Relaxed structures from a DFT study of gaseous WF5(NCO); name: pentafluoro(isocyanato)tungsten

They can include metastable forms and fragments. An ion may have rearranged or come apart. Learned potentials proposed many of the starting structures.

The neutral form of WF5(NCO) (1 C, 5 F, 1 N, 1 O and 1 W atoms, singlet), relaxed in ωB97X-D3(BJ):
9
pbc="F F F"
W 0.334 -0.63 0.396
F 1.719 0.406 1.028
F 1.036 -2.069 1.315
F -1.019 -1.726 -0.204
F 1.36 -1.102 -1.058
F -0.659 -0.218 1.891
O -1.431 2.678 -1.681
C -0.932 1.793 -1.131
N -0.408 0.868 -0.556

The cation of WF5(NCO) (1 C, 5 F, 1 N, 1 O and 1 W atoms, charge +1, doublet), relaxed in ωB97X-D3(BJ):
9
pbc="F F F"
W 0.417 -0.801 0.524
F 1.595 0.511 0.937
F 1.104 -2.174 1.428
F -1.03 -1.581 -0.239
F 1.364 -1.142 -0.984
F -0.635 -0.25 1.894
O -1.426 2.713 -1.763
C -0.948 1.83 -1.197
N -0.44 0.893 -0.6

The anion of WF5(NCO) (1 C, 5 F, 1 N, 1 O and 1 W atoms, charge -1, doublet), relaxed in ωB97X-D3(BJ):
9
pbc="F F F"
W 0.348 -0.659 0.417
F 1.78 0.434 1.075
F 1.084 -2.145 1.373
F -1.058 -1.802 -0.214
F 1.379 -1.093 -1.074
F -0.688 -0.212 1.901
O -1.455 2.736 -1.726
C -0.949 1.825 -1.159
N -0.441 0.917 -0.592

The neutral form of WF4(NCO) (1 C, 4 F, 1 N, 1 O and 1 W atoms, doublet), relaxed in ωB97X-D3(BJ):
8
pbc="F F F"
W -0.21 -0.358 0.831
F -1.742 0.543 0.167
F -0.066 0.9 2.147
F -1.096 -1.947 0.667
F 1.268 -1.276 1.566
O 0.522 1.283 -2.816
C 0.58 0.731 -1.803
N 0.745 0.124 -0.759

The cation of WF4(NCO) (1 C, 4 F, 1 N, 1 O and 1 W atoms, charge +1, singlet), relaxed in ωB97X-D3(BJ):
8
pbc="F F F"
W -0.348 -0.286 0.762
F -2.123 0.054 0.663
F -0.274 1.137 1.88
F -0.795 -2.016 0.473
F 1.035 -0.944 1.726
O 1.294 1.064 -2.839
C 0.849 0.697 -1.866
N 0.362 0.294 -0.799

The anion of WF4(NCO) (1 C, 4 F, 1 N, 1 O and 1 W atoms, charge -1, triplet), relaxed in ωB97X-D3(BJ):
8
pbc="F F F"
W -0.41 -0.851 0.205
F -1.102 -0.14 1.814
F 1.278 -1.702 0.195
F -1.253 -2.592 0.64
F -1.439 -0.777 -1.38
O 1.478 3.073 -0.736
C 0.973 2.017 -0.49
N 0.475 0.972 -0.247
